Relaxed point defects in Sm6MoO12 (R-3)

Each is one defect in a periodic cell, named by the atoms that it adds and removes. Nearby atoms may have rearranged, and its site needn't be the most stable one. Unless it was free, the lattice is the bulk crystal's, which may come from another functional.

One Sm vacancy (Mo3O36Sm17, charge -3), loosely relaxed in r2SCAN:
56
Lattice="0 0 -9.5708 4.9895 -8.642 0 -4.9895 -8.642 0" pbc="T T T"
Mo 0.005 -17.272 -9.564
Sm 1.485 -9.703 -9.376
Sm 0.821 -13.756 -9.303
Sm -2.347 -11.142 -9.34
O -1.308 -13.178 -8.882
O 2.081 -11.831 -8.899
O -0.777 -9.585 -8.89
O 3.384 -8.442 -8.557
O -3.782 -7.499 -8.514
O 0.546 -1.6 -8.497
O 1.547 -6.083 -7.476
O -0.509 -4.196 -7.456
O -1.115 -6.981 -7.421
O 0.782 -13.431 -7.011
O -2.022 -11.244 -7.03
O 1.281 -9.915 -7.028
Sm 2.361 -11.916 -6.569
Sm -1.511 -13.431 -6.533
Sm -0.833 -9.329 -6.538
Mo -0.013 -5.772 -6.405
O -0.742 -15.482 -6.18
Sm 0.853 -2.254 -6.178
Sm 2.65 -8.287 -6.108
Sm -3.536 -6.835 -6.142
O -2.935 -8.988 -5.751
O 3.733 -10.311 -5.746
O 1.158 -4.552 -5.365
O 0.449 -7.289 -5.346
O -1.571 -5.338 -5.338
O -1.034 -12.48 -4.333
O 1.63 -11.837 -4.205
O -0.531 -9.816 -4.157
O 2.705 -8.516 -3.947
O -3.651 -6.992 -3.941
O 0.79 -1.982 -3.857
Sm 3.499 -10.461 -3.392
Sm -2.726 -8.956 -3.407
Mo -0.019 -11.504 -3.154
Sm 0.805 -7.959 -2.975
Sm -2.484 -5.368 -2.981
Sm 1.564 -4.005 -3.007
O -1.358 -7.373 -2.47
O 1.975 -6.089 -2.52
O -0.761 -3.897 -2.549
O -1.609 -11.203 -2.098
O 1.109 -10.209 -2.114
O 0.556 -12.866 -2.005
O 3.959 -9.904 -1.078
O -3.378 -9.043 -1.05
O -0.423 -15.703 -0.862
O 1.309 -4.122 -0.659
O 0.754 -7.686 -0.583
O -2.1 -5.456 -0.634
Sm 2.373 -6.151 -0.328
Sm -1.54 -7.604 -0.202
Sm -0.821 -3.548 -0.245

One Sm vacancy (Mo3O36Sm17, charge -2, atomic moments summing to 0.9 μB), loosely relaxed in r2SCAN:
56
Lattice="0 0 -9.5708 4.9895 -8.642 0 -4.9895 -8.642 0" pbc="T T T"
Sm -2.357 -11.166 -9.355
Sm 1.485 -9.709 -9.374
Sm 0.836 -13.747 -9.293
O -1.307 -13.192 -8.882
O 2.103 -11.826 -8.9
O -0.788 -9.606 -8.911
O 3.373 -8.413 -8.555
O -3.789 -7.508 -8.511
O 0.529 -1.635 -8.517
O 1.555 -6.102 -7.468
O -1.105 -6.986 -7.416
O -0.502 -4.185 -7.435
O 0.792 -13.415 -7.007
O -2.054 -11.241 -7.043
O 1.282 -9.899 -7.031
Sm 2.361 -11.894 -6.559
Sm -1.51 -13.415 -6.539
Sm -0.848 -9.346 -6.549
Mo -0.018 -5.778 -6.392
O -0.743 -15.471 -6.184
Sm 0.824 -2.244 -6.193
Sm 2.636 -8.244 -6.126
Sm -3.534 -6.83 -6.143
O 3.7 -10.25 -5.682
O -2.948 -8.989 -5.749
O 1.169 -4.55 -5.362
O 0.47 -7.284 -5.326
O -1.558 -5.346 -5.327
O -1.023 -12.48 -4.347
O 1.636 -11.837 -4.197
O -0.533 -9.807 -4.155
O -3.659 -6.978 -3.942
O 0.789 -2 -3.852
O 2.796 -8.366 -3.849
Sm 3.483 -10.458 -3.353
Sm -2.756 -8.945 -3.414
Mo -0.028 -11.519 -3.157
Sm 0.719 -8.033 -2.973
Sm -2.496 -5.363 -2.981
Sm 1.546 -3.983 -3.045
O 2.071 -6.167 -2.596
O -0.77 -3.859 -2.555
O -1.373 -7.37 -2.471
O -1.622 -11.207 -2.118
O 1.138 -10.208 -2.138
O 0.541 -12.857 -2
O 3.951 -9.9 -1.068
O -3.383 -9.047 -1.047
O -0.416 -15.712 -0.879
O 1.328 -4.224 -0.727
O 0.754 -7.684 -0.62
O -2.094 -5.451 -0.638
Sm 2.416 -6.208 -0.261
Sm -1.549 -7.604 -0.195
Sm -0.801 -3.559 -0.224
Mo -4.981 -8.632 -0.001

One Mo vacancy (Mo2O36Sm18, charge -6), loosely relaxed in r2SCAN:
56
Lattice="0 0 -9.5708 4.9895 -8.642 0 -4.9895 -8.642 0" pbc="T T T"
Sm 0.809 -13.834 -9.351
Sm -2.399 -11.071 -9.352
Sm 1.594 -9.663 -9.351
O -1.324 -13.137 -8.813
O 2.059 -11.863 -8.817
O -0.736 -9.563 -8.813
O 2.847 -8.083 -8.433
O -3.434 -7.063 -8.432
O 0.597 -2.137 -8.43
O -0.921 -7.041 -7.422
O 1.573 -5.913 -7.423
O -0.652 -4.321 -7.422
O 0.709 -13.394 -6.914
O -1.967 -11.196 -6.902
O 1.268 -9.971 -6.907
Sm -1.517 -13.345 -6.561
Sm 2.333 -11.922 -6.562
Sm -0.816 -9.292 -6.558
Mo 0.002 -5.759 -6.438
Sm 2.664 -8.283 -6.241
Sm -3.508 -6.797 -6.238
Sm 0.856 -2.2 -6.236
O -0.768 -15.382 -5.766
O 3.73 -10.26 -5.768
O -2.959 -8.923 -5.765
O 0.575 -7.329 -5.338
O -1.638 -5.472 -5.329
O 1.073 -4.479 -5.335
O -1.069 -12.802 -4.24
O 1.64 -11.809 -4.244
O -0.571 -9.951 -4.236
O 2.962 -8.358 -3.808
O -3.729 -7.021 -3.805
O 0.771 -1.899 -3.805
Sm -0.854 -15.08 -3.339
Sm 3.51 -10.484 -3.336
Sm -2.66 -8.996 -3.334
Mo 0.002 -11.522 -3.136
Sm 0.818 -7.988 -3.018
Sm -2.331 -5.36 -3.012
Sm 1.52 -3.938 -3.015
O -1.265 -7.31 -2.668
O 1.97 -6.086 -2.672
O -0.706 -3.886 -2.659
O 0.655 -12.959 -2.151
O -1.571 -11.367 -2.153
O 0.924 -10.239 -2.152
O -0.595 -15.144 -1.145
O 3.437 -10.221 -1.141
O -2.843 -9.197 -1.141
O 0.738 -7.717 -0.763
O -2.057 -5.417 -0.758
O 1.327 -4.143 -0.762
Sm -1.592 -7.614 -0.223
Sm 2.403 -6.21 -0.221
Sm -0.807 -3.451 -0.221

One Mo vacancy (Mo2O36Sm18, charge -5, atomic moments summing to 0.8 μB), loosely relaxed in r2SCAN:
56
Lattice="0 0 -9.5708 4.9895 -8.642 0 -4.9895 -8.642 0" pbc="T T T"
Sm 1.585 -9.677 -9.362
Sm 0.818 -13.823 -9.343
Sm -2.392 -11.091 -9.342
O -1.323 -13.141 -8.817
O 2.06 -11.864 -8.823
O -0.74 -9.568 -8.833
O 2.9 -8.07 -8.452
O -3.438 -7.083 -8.442
O 0.579 -2.12 -8.438
O -0.931 -7.034 -7.422
O 1.581 -5.958 -7.424
O -0.623 -4.308 -7.42
O 0.713 -13.399 -6.922
O -1.975 -11.195 -6.918
O 1.281 -9.951 -6.936
Sm -1.517 -13.344 -6.561
Sm 2.335 -11.918 -6.569
Sm -0.81 -9.296 -6.567
Mo 0.005 -5.763 -6.43
Sm 2.662 -8.283 -6.211
Sm -3.504 -6.795 -6.234
Sm 0.86 -2.203 -6.22
O -0.766 -15.377 -5.76
O 3.729 -10.26 -5.762
O -2.95 -8.925 -5.758
O 0.568 -7.33 -5.331
O -1.631 -5.468 -5.331
O 1.087 -4.489 -5.341
O -1.085 -12.792 -4.233
O 1.633 -11.812 -4.244
O -0.566 -9.95 -4.243
O 2.953 -8.356 -3.815
O -3.726 -7.021 -3.813
O 0.77 -1.903 -3.814
Sm -0.858 -15.078 -3.356
Sm -2.659 -8.997 -3.362
Sm 3.506 -10.487 -3.341
Mo -0.002 -11.518 -3.145
Sm 0.814 -7.984 -3.007
Sm -2.332 -5.362 -3.006
Sm 1.52 -3.937 -3.012
O 1.978 -6.086 -2.656
O -0.71 -3.883 -2.653
O -1.279 -7.33 -2.637
O 0.625 -12.973 -2.153
O -1.579 -11.323 -2.151
O 0.932 -10.246 -2.152
O -0.575 -15.162 -1.135
O 3.44 -10.199 -1.132
O -2.894 -9.211 -1.124
O -2.057 -5.417 -0.752
O 1.327 -4.138 -0.757
O 0.742 -7.712 -0.741
Sm -1.584 -7.605 -0.212
Sm 2.393 -6.187 -0.233
Sm -0.814 -3.458 -0.229

One interstitial O atom (Mo3O37Sm18, charge -2), loosely relaxed in r2SCAN:
58
Lattice="0 0 -9.5708 4.9895 -8.642 0 -4.9895 -8.642 0" pbc="T T T"
Mo -0.009 -17.227 -9.535
Sm 0.739 -13.743 -9.323
Sm -2.353 -10.981 -9.324
Sm 1.589 -9.682 -9.327
O -1.369 -13.083 -8.886
O 2.071 -11.839 -8.89
O -0.729 -9.476 -8.887
O -0.007 -5.706 -8.757
O 3.382 -8.309 -8.454
O 0.543 -1.468 -8.459
O -3.975 -7.351 -8.444
O -1.311 -7.068 -7.265
O 1.818 -6.145 -7.256
O -0.545 -3.902 -7.258
O 0.741 -13.419 -7.015
O -2.072 -11.132 -7.015
O 1.308 -9.839 -7.013
Mo -0.014 -5.708 -6.726
Sm -1.535 -13.276 -6.518
Sm 2.32 -11.867 -6.522
Sm -0.82 -9.24 -6.519
Sm 2.654 -8.172 -6.137
Sm -3.475 -6.772 -6.13
Sm 0.795 -2.174 -6.134
O -0.772 -15.263 -5.627
O 3.666 -10.226 -5.622
O -2.925 -8.905 -5.628
O 0.481 -7.274 -5.437
O -1.606 -5.352 -5.427
O 1.109 -4.481 -5.431
O -1.146 -12.66 -4.199
O 1.585 -11.856 -4.206
O -0.474 -9.889 -4.203
O 2.944 -8.282 -3.784
O -3.72 -6.965 -3.781
O 0.752 -1.861 -3.784
Sm -0.854 -15.001 -3.333
Sm 3.48 -10.431 -3.332
Sm -2.654 -8.958 -3.338
Mo -0.009 -11.465 -3.124
Sm 0.823 -7.924 -3.061
Sm 1.497 -3.874 -3.056
Sm -2.338 -5.322 -3.05
O -1.266 -7.314 -2.527
O 2.01 -5.995 -2.526
O -0.772 -3.806 -2.52
O 0.416 -13.03 -2.124
O -1.581 -11.045 -2.125
O 1.14 -10.309 -2.131
O -0.538 -15.674 -0.99
O 3.897 -9.816 -0.994
O -3.398 -8.9 -0.993
O 0.88 -7.79 -0.779
O -2.258 -5.432 -0.774
O 1.355 -3.893 -0.777
Sm -1.312 -7.411 -0.152
Sm 2.127 -5.982 -0.15
Sm -0.826 -3.716 -0.147

One interstitial Sm atom (Mo3O36Sm19, charge +3), loosely relaxed in r2SCAN:
58
Lattice="0 0 -9.5708 4.9895 -8.642 0 -4.9895 -8.642 0" pbc="T T T"
Sm 0.872 -13.693 -9.369
Sm -2.303 -11.21 -9.368
Sm 1.432 -9.686 -9.368
O -1.274 -13.205 -8.886
O 2.085 -11.792 -8.891
O -0.82 -9.58 -8.885
O 3.388 -8.292 -8.676
O -3.88 -7.433 -8.674
O 0.485 -1.556 -8.688
O -1.154 -6.915 -7.356
O 1.58 -6.185 -7.354
O -0.422 -4.186 -7.357
Sm -4.987 -8.638 -7.056
O 0.833 -13.459 -7.016
O -2.094 -11.279 -7.015
O 1.252 -9.835 -7.02
Sm -1.399 -13.395 -6.597
Sm 2.311 -11.793 -6.605
Sm -0.92 -9.379 -6.595
Mo 0.001 -5.762 -6.369
Sm 2.25 -8.117 -6.052
Sm -3.152 -6.527 -6.045
Sm 0.906 -2.649 -6.048
O -0.76 -15.495 -5.864
O 3.817 -10.199 -5.868
O -3.063 -8.877 -5.865
O 0.293 -7.337 -5.251
O -1.499 -5.229 -5.239
O 1.219 -4.724 -5.245
O -1.038 -12.79 -4.269
O 1.604 -11.792 -4.277
O -0.582 -10.002 -4.27
O 2.85 -8.335 -3.891
O -3.654 -6.941 -3.89
O 0.804 -2.01 -3.894
Sm -0.834 -15.05 -3.497
Sm 3.465 -10.488 -3.509
Sm -2.64 -9.032 -3.503
Mo 0 -11.526 -3.183
Sm 0.786 -7.976 -2.9
Sm -2.308 -5.347 -2.896
Sm 1.523 -3.971 -2.898
O -1.354 -7.428 -2.49
O 2.111 -6.106 -2.491
O -0.764 -3.757 -2.491
O 1.066 -10.294 -2.153
O 0.536 -13.062 -2.148
O -1.594 -11.224 -2.141
O -0.471 -15.717 -1.215
O 3.854 -9.833 -1.229
O -3.405 -9.022 -1.229
O 0.723 -7.684 -0.613
O -2.02 -5.431 -0.611
O 1.296 -4.174 -0.61
Mo -0.007 -0.011 -0.45
Sm -1.539 -7.583 -0.203
Sm 2.337 -6.181 -0.201
Sm -0.811 -3.527 -0.204

One interstitial Sm atom (Mo3O36Sm19, charge +2, atomic moments summing to 0.9 μB), loosely relaxed in r2SCAN:
58
Lattice="0 0 -9.5708 4.9895 -8.642 0 -4.9895 -8.642 0" pbc="T T T"
Sm 0.866 -13.703 -9.368
Sm -2.316 -11.197 -9.368
Sm 1.442 -9.684 -9.367
O -1.281 -13.208 -8.873
O 2.091 -11.796 -8.879
O -0.821 -9.575 -8.874
O 3.288 -8.267 -8.656
O -3.809 -7.358 -8.651
O 0.518 -1.66 -8.658
O -1.143 -6.922 -7.354
O 1.579 -6.174 -7.353
O -0.434 -4.194 -7.355
Sm -4.986 -8.637 -7.163
O 0.829 -13.443 -7.001
O -2.079 -11.284 -6.998
O 1.241 -9.846 -7.004
Sm -1.403 -13.406 -6.592
Sm 2.322 -11.79 -6.599
Sm -0.927 -9.372 -6.592
Mo 0.001 -5.763 -6.367
Sm 2.273 -8.122 -6.068
Sm -3.169 -6.543 -6.066
Sm 0.9 -2.627 -6.068
O -0.741 -15.51 -5.875
O 3.82 -10.175 -5.878
O -3.085 -8.886 -5.878
O 0.307 -7.339 -5.252
O -1.508 -5.242 -5.241
O 1.214 -4.711 -5.249
O -1.03 -12.802 -4.263
O 1.612 -11.777 -4.271
O -0.597 -10.001 -4.264
O 2.849 -8.336 -3.895
O -3.655 -6.937 -3.896
O 0.806 -2.012 -3.899
Sm -0.836 -15.071 -3.472
Sm 3.487 -10.475 -3.48
Sm -2.661 -9.022 -3.476
Mo -0.001 -11.525 -3.182
Sm 0.782 -7.978 -2.906
Sm -2.306 -5.341 -2.901
Sm 1.527 -3.976 -2.904
O -1.349 -7.413 -2.51
O 2.096 -6.11 -2.51
O -0.754 -3.769 -2.51
O 0.548 -13.051 -2.147
O -1.592 -11.24 -2.141
O 1.049 -10.287 -2.149
O -0.482 -15.661 -1.197
O 3.817 -9.876 -1.201
O -3.348 -9.041 -1.202
O 0.718 -7.687 -0.627
O -2.022 -5.425 -0.625
O 1.302 -4.177 -0.627
Mo 4.983 -8.649 -0.437
Sm -1.558 -7.586 -0.211
Sm 2.349 -6.196 -0.21
Sm -0.8 -3.507 -0.212

One interstitial Mo atom (Mo4O36Sm18, charge +6), loosely relaxed in r2SCAN:
58
Lattice="0 0 -9.5708 4.9895 -8.642 0 -4.9895 -8.642 0" pbc="T T T"
Sm 0.825 -13.707 -9.407
Sm -2.294 -11.158 -9.408
Sm 1.472 -9.723 -9.404
O -1.294 -13.162 -8.872
O 2.058 -11.834 -8.867
O -0.773 -9.582 -8.867
O 3.362 -8.265 -8.563
O -3.857 -7.43 -8.556
O 0.49 -1.593 -8.56
O -1.074 -7.007 -7.4
O 1.616 -6.062 -7.397
O -0.554 -4.203 -7.391
O 0.798 -13.462 -6.978
O -2.068 -11.249 -6.977
O 1.274 -9.865 -6.977
Sm -1.438 -13.347 -6.608
Sm 2.296 -11.857 -6.605
Sm -0.859 -9.361 -6.605
Sm 2.436 -8.07 -6.48
Sm -3.213 -6.717 -6.466
Sm 0.785 -2.503 -6.475
Mo -0.004 -5.761 -6.276
O -0.538 -15.742 -5.798
O 3.92 -9.877 -5.802
O -3.383 -8.954 -5.794
O 0.514 -7.297 -5.308
O -1.59 -5.448 -5.301
O 1.062 -4.545 -5.301
Mo 4.985 -8.643 -4.786
O -1.062 -12.741 -4.269
O 1.59 -11.838 -4.266
O -0.515 -9.99 -4.264
O 3.389 -8.335 -3.765
O -3.919 -7.4 -3.78
O 0.529 -1.547 -3.774
Mo 0.002 -11.525 -3.294
Sm -0.782 -14.78 -3.092
Sm 3.212 -10.571 -3.092
Sm -2.439 -9.215 -3.104
Sm 0.855 -7.931 -2.965
Sm -2.304 -5.429 -2.96
Sm 1.438 -3.941 -2.957
O -1.277 -7.423 -2.595
O 2.066 -6.041 -2.597
O -0.799 -3.83 -2.59
O 0.55 -13.079 -2.174
O -1.623 -11.22 -2.178
O 1.069 -10.279 -2.17
O -0.487 -15.694 -1.01
O 3.85 -9.868 -1.005
O -3.375 -9.017 -1.016
O 0.768 -7.706 -0.704
O -2.061 -5.458 -0.699
O 1.292 -4.129 -0.696
Sm -1.471 -7.567 -0.17
Sm 2.296 -6.136 -0.169
Sm -0.827 -3.584 -0.162
Mo -4.987 -8.644 0

One interstitial Mo atom (Mo4O36Sm18, charge +5, atomic moments summing to 0.9 μB), loosely relaxed in r2SCAN:
58
Lattice="0 0 -9.5708 4.9895 -8.642 0 -4.9895 -8.642 0" pbc="T T T"
Sm 0.833 -13.721 -9.377
Sm -2.293 -11.157 -9.424
Sm 1.476 -9.725 -9.394
O -1.287 -13.159 -8.878
O 2.063 -11.838 -8.863
O -0.782 -9.58 -8.883
O 0.504 -1.609 -8.582
O 3.381 -8.297 -8.532
O -3.847 -7.441 -8.547
O -1.065 -6.996 -7.4
O 1.646 -6.086 -7.37
O -0.525 -4.207 -7.418
O 0.804 -13.488 -6.962
O -2.066 -11.274 -7.006
O 1.249 -9.884 -6.994
Sm -1.435 -13.359 -6.608
Sm 2.306 -11.858 -6.594
Sm -0.891 -9.377 -6.609
Sm 0.776 -2.449 -6.478
Sm 2.419 -8.133 -6.396
Sm -3.189 -6.744 -6.405
Mo 0.013 -5.74 -6.293
O -0.511 -15.824 -5.882
O 3.825 -10.016 -5.72
O -3.237 -8.992 -5.73
O 0.498 -7.271 -5.287
O -1.569 -5.406 -5.31
O 1.075 -4.509 -5.316
Mo -0.001 -0.002 -4.785
O -1.077 -12.778 -4.255
O 1.567 -11.881 -4.261
O -0.5 -10.017 -4.284
O 3.235 -8.296 -3.838
O -3.828 -7.271 -3.849
O 0.509 -1.463 -3.687
Mo -0.014 -11.547 -3.278
Sm 3.187 -10.546 -3.162
Sm -2.419 -9.154 -3.174
Sm -0.78 -14.837 -3.091
Sm 0.887 -7.912 -2.963
Sm -2.309 -5.428 -2.977
Sm 1.434 -3.93 -2.963
O -1.251 -7.402 -2.577
O 2.062 -6.015 -2.564
O -0.804 -3.802 -2.608
O 0.523 -13.079 -2.152
O -1.649 -11.201 -2.201
O 1.063 -10.291 -2.171
O -0.505 -15.679 -0.989
O 3.844 -9.848 -1.022
O -3.386 -8.989 -1.04
O 0.783 -7.707 -0.686
O -2.068 -5.452 -0.706
O 1.283 -4.125 -0.691
Sm -1.475 -7.567 -0.178
Sm -0.841 -3.565 -0.194
Sm 2.297 -6.128 -0.148
Mo 0 -0.001 0.001

O in place of one Sm atom (Mo3O37Sm17, charge +1, atomic moments summing to 1.7 μB), loosely relaxed in r2SCAN:
57
Lattice="0 0 -9.5708 4.9895 -8.642 0 -4.9895 -8.642 0" pbc="T T T"
Sm -2.345 -11.157 -9.386
Sm 1.471 -9.69 -9.403
Sm 0.821 -13.736 -9.336
O -1.316 -13.181 -8.864
O 2.085 -11.818 -8.876
O -0.786 -9.597 -8.915
O 3.412 -8.313 -8.489
O -3.764 -7.425 -8.506
O 0.538 -1.597 -8.52
O -1.064 -6.979 -7.463
O 1.679 -6.131 -7.396
O -0.493 -4.227 -7.429
O 0.752 -13.517 -6.98
O -2.066 -11.23 -7.014
O 1.29 -9.876 -7.016
Sm -1.523 -13.303 -6.557
Sm 2.332 -11.895 -6.571
Sm -0.827 -9.334 -6.563
Sm -3.177 -6.805 -6.382
Mo 0.067 -5.744 -6.373
Sm 2.582 -8.266 -6.182
Sm 0.808 -2.172 -6.198
O 3.672 -10.248 -5.708
O -2.936 -8.905 -5.644
O -0.554 -15.44 -5.527
O 0.455 -7.312 -5.374
O 1.149 -4.537 -5.362
O -1.559 -5.419 -5.321
O -1.036 -12.505 -4.337
O 1.631 -11.839 -4.217
O -0.503 -9.841 -4.194
O -0.341 -15.431 -4.14
O 2.727 -8.326 -3.912
O -3.993 -6.915 -3.909
O 0.758 -2.004 -3.855
Sm 3.458 -10.395 -3.374
Sm -2.604 -9.2 -3.335
Mo 0.011 -11.542 -3.193
Sm 0.699 -8.029 -3.012
Sm -2.385 -5.247 -2.959
Sm 1.553 -3.982 -3.029
O -1.5 -7.335 -2.632
O 2.102 -6.185 -2.636
O -0.791 -3.804 -2.539
O -1.671 -11.15 -2.168
O 1.12 -10.21 -2.155
O 0.532 -12.868 -2.029
O 3.915 -9.846 -1.04
O -3.385 -9.024 -1.042
O -0.407 -15.717 -0.904
O 0.721 -7.666 -0.682
O -2.083 -5.421 -0.672
O 1.323 -4.239 -0.744
Sm 2.413 -6.221 -0.25
Sm -1.551 -7.577 -0.214
Sm -0.8 -3.554 -0.197
Mo 4.988 -8.642 -0.044

O in place of one Sm atom (Mo3O37Sm17, charge -1), loosely relaxed in r2SCAN:
57
Lattice="0 0 -9.5708 4.9895 -8.642 0 -4.9895 -8.642 0" pbc="T T T"
Sm 1.458 -9.681 -9.372
Sm 0.801 -13.74 -9.324
Sm -2.355 -11.138 -9.34
O -1.325 -13.178 -8.851
O 2.061 -11.815 -8.867
O -0.793 -9.577 -8.878
O 3.4 -8.366 -8.503
O -3.769 -7.425 -8.498
O 0.544 -1.555 -8.485
O -1.089 -6.97 -7.443
O 1.661 -6.131 -7.37
O -0.498 -4.228 -7.444
O 0.754 -13.514 -6.994
O -2.03 -11.267 -6.988
O 1.281 -9.903 -7.006
Sm 2.335 -11.912 -6.555
Sm -1.49 -13.362 -6.52
Sm -0.824 -9.339 -6.532
Mo 0.056 -5.744 -6.375
Sm -3.233 -6.81 -6.315
Sm 2.599 -8.292 -6.158
Sm 0.833 -2.197 -6.172
O 3.708 -10.3 -5.764
O -2.916 -8.945 -5.689
O -0.558 -15.515 -5.598
O 0.406 -7.292 -5.36
O -1.583 -5.378 -5.32
O 1.137 -4.533 -5.348
O -1.022 -12.459 -4.338
O 1.637 -11.828 -4.189
O -0.531 -9.816 -4.156
O -0.276 -15.701 -4.135
O 2.548 -8.539 -4.026
O -3.818 -6.957 -3.961
O 0.755 -1.97 -3.86
Sm 3.475 -10.395 -3.407
Sm -2.648 -9.123 -3.352
Mo -0.01 -11.492 -3.152
Sm 0.743 -7.92 -2.976
Sm -2.45 -5.258 -2.954
Sm 1.533 -3.996 -2.973
O -1.485 -7.327 -2.574
O 1.96 -6.081 -2.528
O -0.8 -3.831 -2.527
O -1.667 -11.148 -2.131
O 1.075 -10.198 -2.105
O 0.521 -12.857 -2.005
O 3.926 -9.848 -1.054
O -3.388 -9.025 -1.031
O -0.414 -15.697 -0.871
O 0.715 -7.663 -0.598
O -2.101 -5.421 -0.648
O 1.289 -4.117 -0.647
Sm 2.36 -6.143 -0.336
Sm -1.568 -7.577 -0.206
Sm -0.837 -3.535 -0.209
Mo 4.972 -8.632 -0.022

O in place of one Sm atom (Mo3O37Sm17, charge -3), loosely relaxed in r2SCAN:
57
Lattice="0 0 -9.5708 4.9895 -8.642 0 -4.9895 -8.642 0" pbc="T T T"
Mo -4.961 -8.64 -9.543
Sm -2.348 -11.114 -9.328
Sm 1.458 -9.713 -9.349
Sm 0.832 -13.773 -9.249
O -1.285 -13.129 -8.879
O 2.089 -11.825 -8.852
O -0.775 -9.567 -8.84
O 3.374 -8.524 -8.596
O -3.711 -7.523 -8.519
O 0.556 -1.589 -8.463
O -1.13 -6.964 -7.361
O 1.539 -6.07 -7.442
O -0.501 -4.179 -7.417
O 0.783 -13.416 -6.951
O -2.02 -11.22 -6.998
O 1.278 -9.892 -6.967
O -0.723 -15.594 -6.865
Sm -1.522 -13.356 -6.538
Sm 2.369 -11.901 -6.529
Sm -0.836 -9.298 -6.491
Mo -0.006 -5.751 -6.36
Sm 2.63 -8.29 -6.073
Sm -3.503 -6.81 -6.074
Sm 0.858 -2.239 -6.147
O 3.747 -10.278 -5.733
O -2.945 -8.965 -5.722
O -0.804 -15.227 -5.392
O 0.45 -7.269 -5.304
O -1.582 -5.314 -5.307
O 1.156 -4.538 -5.329
O -1.026 -12.434 -4.307
O 1.648 -11.829 -4.162
O -0.515 -9.793 -4.115
O 2.668 -8.556 -3.924
O -3.568 -7.005 -3.883
O 0.809 -1.982 -3.836
Sm 3.522 -10.459 -3.365
Sm -2.689 -8.975 -3.355
Mo -0.004 -11.501 -3.121
Sm 1.576 -4.003 -2.969
Sm 0.82 -7.947 -2.919
Sm -2.461 -5.359 -2.932
O 2.008 -6.084 -2.476
O -0.737 -3.899 -2.52
O -1.335 -7.369 -2.411
O -1.597 -11.195 -2.062
O 1.117 -10.203 -2.068
O 0.564 -12.867 -1.974
O 4.048 -9.915 -1.103
O -3.345 -9.059 -1.029
O -0.403 -15.686 -0.803
O -2.089 -5.432 -0.597
O 1.316 -4.118 -0.62
O 0.772 -7.673 -0.528
Sm 2.396 -6.145 -0.285
Sm -1.533 -7.582 -0.155
Sm -0.808 -3.535 -0.207

O in place of one Sm atom (Mo3O37Sm17, charge -5), loosely relaxed in r2SCAN:
57
Lattice="0 0 -9.5708 4.9895 -8.642 0 -4.9895 -8.642 0" pbc="T T T"
Sm -2.336 -11.186 -9.351
Sm 0.872 -13.776 -9.268
Sm 1.482 -9.686 -9.257
O -1.215 -13.158 -8.915
O 2.076 -11.806 -8.877
O -0.758 -9.618 -8.816
O 3.396 -8.438 -8.654
O -3.712 -7.532 -8.567
O 0.561 -1.571 -8.494
O -0.684 -4.299 -7.549
O -1.201 -7.046 -7.393
O 1.484 -6.101 -7.375
O 0.879 -13.408 -6.968
O -2.001 -11.285 -7.017
O 1.369 -9.775 -6.93
O -0.584 -15.613 -6.619
Sm 2.401 -11.848 -6.531
Sm -0.782 -9.337 -6.481
Sm -1.368 -13.462 -6.442
Mo -0.105 -5.735 -6.386
Sm -3.445 -6.868 -6.182
Sm 0.889 -2.176 -6.225
Sm 2.676 -8.006 -5.857
O 3.807 -10.256 -5.706
O -2.876 -9.008 -5.725
O 0.783 -4.391 -5.426
O 0.285 -7.237 -5.266
O -1.723 -5.33 -5.347
O 2.712 -5.902 -4.774
O -0.884 -12.302 -4.396
O 1.725 -11.772 -4.132
O -0.468 -9.737 -4.068
O -3.661 -7.063 -3.959
O 0.965 -2.099 -3.861
O 2.727 -8.62 -3.762
Sm 3.71 -10.539 -3.416
Sm -2.662 -8.999 -3.382
Sm 1.934 -4.305 -3.363
Mo 0.09 -11.445 -3.074
Sm -2.477 -5.404 -2.995
Sm 0.85 -7.91 -2.868
O -0.75 -3.98 -2.565
O -1.343 -7.382 -2.437
O 1.933 -6.091 -2.193
O -1.548 -11.316 -2.084
O 0.636 -12.892 -2
O 1.049 -10.184 -1.986
O 4.07 -9.926 -1.133
O -3.3 -9.09 -1.063
O -0.355 -15.691 -0.874
O -2.094 -5.488 -0.635
O 0.734 -7.712 -0.479
O 1.266 -4.193 -0.333
Sm -0.818 -3.591 -0.305
Sm -1.548 -7.636 -0.162
Sm 2.375 -6.163 -0.094
Mo -4.97 -8.628 -0.025

O in place of one Sm atom (Mo3O37Sm17, charge -2, atomic moments summing to 0.9 μB), loosely relaxed in r2SCAN:
57
Lattice="0 0 -9.5708 4.9895 -8.642 0 -4.9895 -8.642 0" pbc="T T T"
Mo -4.98 -8.629 -9.56
Sm 1.455 -9.69 -9.353
Sm 0.829 -13.756 -9.261
Sm -2.343 -11.137 -9.315
O -1.295 -13.166 -8.856
O 2.084 -11.81 -8.855
O -0.786 -9.568 -8.849
O 3.364 -8.452 -8.585
O -3.716 -7.487 -8.519
O 0.555 -1.575 -8.466
O -1.141 -6.968 -7.369
O 1.571 -6.097 -7.419
O -0.491 -4.189 -7.414
O 0.806 -13.433 -6.95
O -2.015 -11.256 -6.984
O 1.295 -9.882 -6.975
O -0.613 -15.645 -6.703
Sm -1.478 -13.384 -6.505
Sm 2.374 -11.888 -6.536
Sm -0.824 -9.33 -6.51
Mo 0.03 -5.748 -6.352
Sm -3.341 -6.812 -6.196
Sm 0.851 -2.235 -6.163
Sm 2.634 -8.291 -6.069
O 3.742 -10.274 -5.716
O -2.928 -8.971 -5.695
O -0.702 -15.261 -5.269
O 0.439 -7.281 -5.32
O -1.57 -5.328 -5.297
O 1.16 -4.549 -5.326
O -1.019 -12.431 -4.307
O 1.651 -11.829 -4.155
O -0.518 -9.798 -4.126
O 2.635 -8.539 -3.917
O -3.605 -7.016 -3.879
O 0.786 -2.004 -3.843
Sm 3.505 -10.434 -3.361
Sm -2.667 -9.114 -3.35
Mo -0.007 -11.492 -3.117
Sm 1.566 -4.018 -2.956
Sm 0.783 -7.932 -2.947
Sm -2.464 -5.245 -2.924
O -1.446 -7.331 -2.533
O 1.997 -6.093 -2.488
O -0.754 -3.869 -2.509
O -1.627 -11.17 -2.081
O 1.097 -10.195 -2.078
O 0.537 -12.854 -1.965
O 4.015 -9.894 -1.079
O -3.362 -9.048 -1.033
O -0.393 -15.684 -0.829
O 0.718 -7.665 -0.575
O -2.091 -5.426 -0.618
O 1.312 -4.123 -0.621
Sm 2.38 -6.16 -0.293
Sm -1.566 -7.583 -0.178
Sm -0.811 -3.532 -0.19
